Relaxed crystal structures

SrAlSi5O2N7 (P1), relaxed in r2SCAN+rVV10:
{"group": "P1", "cell": {"a": 4.88, "b": 6.774, "c": 6.798, "alpha": 74.65, "beta": 69.53, "gamma": 68.96}, "sites": [["Sr", "1a", 0, 0, 0], ["Al", "1a", 0.5833, 0.4919, 0.1291], ["Si", "1a", 0.0852, 0.2923, 0.3161], ["Si", "1a", 0.2499, 0.8166, 0.4603], ["Si", "1a", 0.2675, 0.4241, 0.8358], ["Si", "1a", 0.5786, 0.1007, 0.5179], ["Si", "1a", 0.7548, 0.616, 0.64], ["O", "1a", 0.3717, 0.7372, 0.227], ["O", "1a", 0.8318, 0.4587, 0.4721], ["N", "1a", 0.0798, 0.6415, 0.6641], ["N", "1a", 0.3974, 0.1821, 0.7556], ["N", "1a", 0.4525, 0.2597, 0.3014], ["N", "1a", 0.5329, 0.5158, 0.8695], ["N", "1a", 0.5374, 0.8524, 0.5274], ["N", "1a", 0.9785, 0.0589, 0.4272], ["N", "1a", 1.0019, 0.399, 0.0799]]}

Si2O3NH (R-3m), relaxed in r2SCAN+rVV10:
{"group": "R-3m", "cell": {"a": 13.29, "c": 15.771}, "sites": [["Si", "36i", -0.0007, 0.2322, 0.0977], ["O", "18h", 0.9057, 0.0943, 0.1001], ["O", "18h", 0.1233, 0.2466, 0.1236], ["O", "18g", 0.3638, 0, 0.5], ["N", "18f", 0.2872, 0, 0], ["H", "18f", 0.3632, 0, 0]]}

H4Si9O16 (I-4), relaxed in r2SCAN+rVV10:
{"group": "I-4", "cell": {"a": 7.897, "c": 14.163}, "sites": [["Si", "2c", 0, 0.5, 0.25], ["Si", "8g", -0.109, 0.2548, 0.1054], ["Si", "8g", 0.2659, 0.0968, 0.1051], ["O", "8g", -0.1352, 0.4002, 0.1844], ["O", "8g", 0.3353, 0.1329, -0.0012], ["O", "8g", 0.0806, 0.1816, 0.1157], ["O", "8g", -0.2461, 0.1059, 0.1221], ["H", "8g", 0.3853, 0.1667, 0.1736]]}

H4Si5C2O8 (I-4), relaxed in r2SCAN+rVV10:
{"group": "I-4", "cell": {"a": 7.389, "c": 11}, "sites": [["Si", "2a", 0, 0, 0], ["Si", "8g", 0.2077, 0.0276, 0.2269], ["O", "8g", 0.1555, 0.0842, 0.0873], ["O", "8g", 0.3369, 0.1837, 0.2819], ["C", "4e", 0, 0, 0.3191], ["H", "8g", -0.0172, 0.1178, 0.3783]]}

Si2O3NH (R3m), relaxed in r2SCAN+rVV10:
{"group": "R3m", "cell": {"a": 12.385, "c": 7.228}, "sites": [["Si", "18c", 0.0009, 0.2484, 0], ["O", "9b", 0.0996, 0.9004, 0.9943], ["O", "18c", 0.0527, 0.3764, 0.8815], ["N", "9b", 0.1926, 0.8074, 0.582], ["H", "9b", 0.1715, 0.8285, 0.4563]]}

Si5O6N4H4 (I-4), relaxed in r2SCAN+rVV10:
{"group": "I-4", "cell": {"a": 7.039, "c": 12.487}, "sites": [["Si", "2a", 0, 0, 0], ["Si", "8g", 0.2042, 0.028, 0.2151], ["N", "8g", 0.1649, 0.0955, 0.0861], ["O", "8g", 0.3256, 0.1845, 0.2801], ["O", "4e", 0, 0, 0.274], ["H", "8g", 0.2521, 0.1955, 0.055]]}

Si2O3NH (I-42d), relaxed in r2SCAN+rVV10:
{"group": "I-42d", "cell": {"a": 9.275, "c": 10.829}, "sites": [["Si", "16e", 0.1745, 0.1673, 0], ["O", "16e", 0.0049, 0.2017, -0.0054], ["O", "8d", -0.2267, 0.25, 0.125], ["N", "8d", 0.2482, 0.25, 0.125], ["H", "8d", 0.3575, 0.25, 0.125]]}

Si2O3NH (I212121), relaxed in r2SCAN+rVV10:
{"group": "I2_12_12_1", "cell": {"a": 9.673, "b": 7.779, "c": 10.803}, "sites": [["Si", "8d", 0.1595, 0.4495, 0.6133], ["Si", "8d", 0.153, 0.0409, 0.6133], ["O", "8d", 0.0056, 0.5306, 0.6103], ["O", "8d", 0.1496, 0.2452, 0.5912], ["O", "4a", 0.2851, 0, 0.25], ["N", "4a", 0.7363, 0, 0.25], ["H", "4a", 0.8409, 0, 0.25], ["O", "4b", 0.25, 0.4702, 0], ["N", "4b", 0.25, 1.0509, 0], ["H", "4b", 0.25, 0.1817, 0]]}

H2Si2CO3 (R3m), relaxed in r2SCAN+rVV10:
{"group": "R3m", "cell": {"a": 12.963, "c": 6.833}, "sites": [["Si", "18c", 0.003, 0.2423, 0], ["O", "9b", 0.0983, 0.9017, 1.023], ["O", "18c", 0.0655, 0.3687, 0.8833], ["C", "9b", 0.2023, 0.7977, 0.5354], ["H", "9b", 0.1559, 0.8441, 0.4842], ["H", "9b", 0.2295, 0.7705, 0.402]]}

H2Si3CO5 (Fmm2), relaxed in r2SCAN+rVV10:
{"group": "Fmm2", "cell": {"a": 11.83, "b": 13.093, "c": 8.586}, "sites": [["Si", "16e", 0.1317, 0.1238, 0.5], ["Si", "8b", 0.25, 0.25, 0.2567], ["O", "8c", 0, 0.122, 0.5492], ["O", "16e", 0.2063, 0.1559, 0.6511], ["O", "16e", 0.1473, 0.2106, 0.3655], ["C", "8d", 0.1795, 0, 0.4224], ["H", "8d", 0.2722, 0, 0.4193], ["H", "8d", 0.1539, 0, 0.2995]]}

H2Si3CO5 (Cm), relaxed in r2SCAN+rVV10:
{"group": "Cm", "cell": {"a": 8.806, "b": 12.736, "c": 7.04, "beta": 122.73}, "sites": [["Si", "4b", 0.637, 0.119, 0.758], ["Si", "4b", 0.9791, 0.7443, 1.0016], ["Si", "4b", 0.3398, 0.1196, 0.2492], ["O", "2a", 0.2641, 0, 0.199], ["O", "4b", 0.8414, 0.1592, 0.8678], ["O", "4b", 0.5306, 0.1925, 0.834], ["O", "4b", 0.8738, 0.6558, 0.0544], ["O", "4b", 0.5356, 0.1229, 0.487], ["O", "2a", 0.6406, 0, 0.8399], ["C", "4b", 0.6812, 0.2918, 0.2643], ["H", "4b", 0.758, 0.2222, 0.3603], ["H", "4b", 0.6385, 0.3294, 0.3681]]}

H2Si6CO11 (Cm), relaxed in r2SCAN+rVV10:
{"group": "Cm", "cell": {"a": 8.618, "b": 12.722, "c": 7.294, "beta": 123.7}, "sites": [["Si", "4b", 0.638, 0.1259, 0.76], ["Si", "4b", 1.0219, 0.7681, 1.001], ["Si", "4b", 0.4002, 0.1215, 0.2448], ["O", "2a", 0.3502, 0, 0.1745], ["O", "4b", 0.8624, 0.1428, 0.9029], ["O", "4b", 0.5434, 0.2235, 0.809], ["O", "4b", 0.9703, 0.6715, 0.1004], ["O", "4b", 0.5626, 0.1309, 0.5019], ["O", "4b", 0.7163, 0.3186, 0.1968], ["C", "2a", 0.5798, 0, 0.8327], ["H", "2a", 0.4287, 0, 0.7576], ["H", "2a", 0.6428, 0, 0.011]]}

Si3O5NH (Fmm2), relaxed in r2SCAN+rVV10:
{"group": "Fmm2", "cell": {"a": 11.939, "b": 12.649, "c": 8.552}, "sites": [["Si", "16e", 0.128, 0.1225, 0.5], ["Si", "8b", 0.25, 0.25, 0.254], ["O", "8c", 0, 0.1288, 0.5603], ["O", "16e", 0.2068, 0.1523, 0.6487], ["O", "16e", 0.1484, 0.2083, 0.3624], ["N", "8d", 0.1588, 0, 0.4305], ["H", "8d", 0.2063, 0, 0.3321]]}

Si3O5NH (Cm), relaxed in r2SCAN+rVV10:
{"group": "Cm", "cell": {"a": 8.667, "b": 12.258, "c": 7.32, "beta": 123.85}, "sites": [["Si", "4b", 0.629, 0.1245, 0.7525], ["Si", "4b", 0.9915, 0.7458, 1.0034], ["Si", "4b", 0.3611, 0.1252, 0.2545], ["O", "2a", 0.292, 0, 0.2257], ["O", "4b", 0.8467, 0.1531, 0.9005], ["O", "4b", 0.5113, 0.2039, 0.8073], ["O", "4b", 0.9061, 0.6487, 0.0711], ["O", "4b", 0.5524, 0.1415, 0.4959], ["O", "2a", 0.5988, 0, 0.7967], ["N", "4b", 0.7001, 0.285, 0.2281], ["H", "4b", 0.7268, 0.2553, 0.3725]]}

Si2O3NH (P21), relaxed in r2SCAN+rVV10:
{"group": "P2_1", "cell": {"a": 4.941, "b": 6.708, "c": 4.871, "beta": 88.41}, "sites": [["Si", "2a", 0.3282, 0, 0.313], ["Si", "2a", 0.8162, 0.2496, 0.1829], ["N", "2a", 0.1455, 0.2095, 0.2527], ["O", "2a", 0.6895, 0.4315, 0.3665], ["O", "2a", 0.6467, 0.0465, 0.2445], ["O", "2a", 0.2246, 0.8128, 0.135], ["H", "2a", 0.2519, 0.3378, 0.2752]]}

Si2O3NH (P31), relaxed in r2SCAN+rVV10:
{"group": "P3_1", "cell": {"a": 4.991, "c": 10.792}, "sites": [["Si", "3a", 0.4638, -0.0371, 0], ["Si", "3a", 0.481, 0.0301, 0.4983], ["N", "3a", 0.3634, 0.1989, 0.0746], ["O", "3a", 0.4357, 0.3081, 0.5499], ["O", "3a", 0.1495, 0.6703, 0.9488], ["O", "3a", 0.1613, 0.8007, 0.4244], ["H", "3a", 0.1288, 0.1017, 0.0777]]}
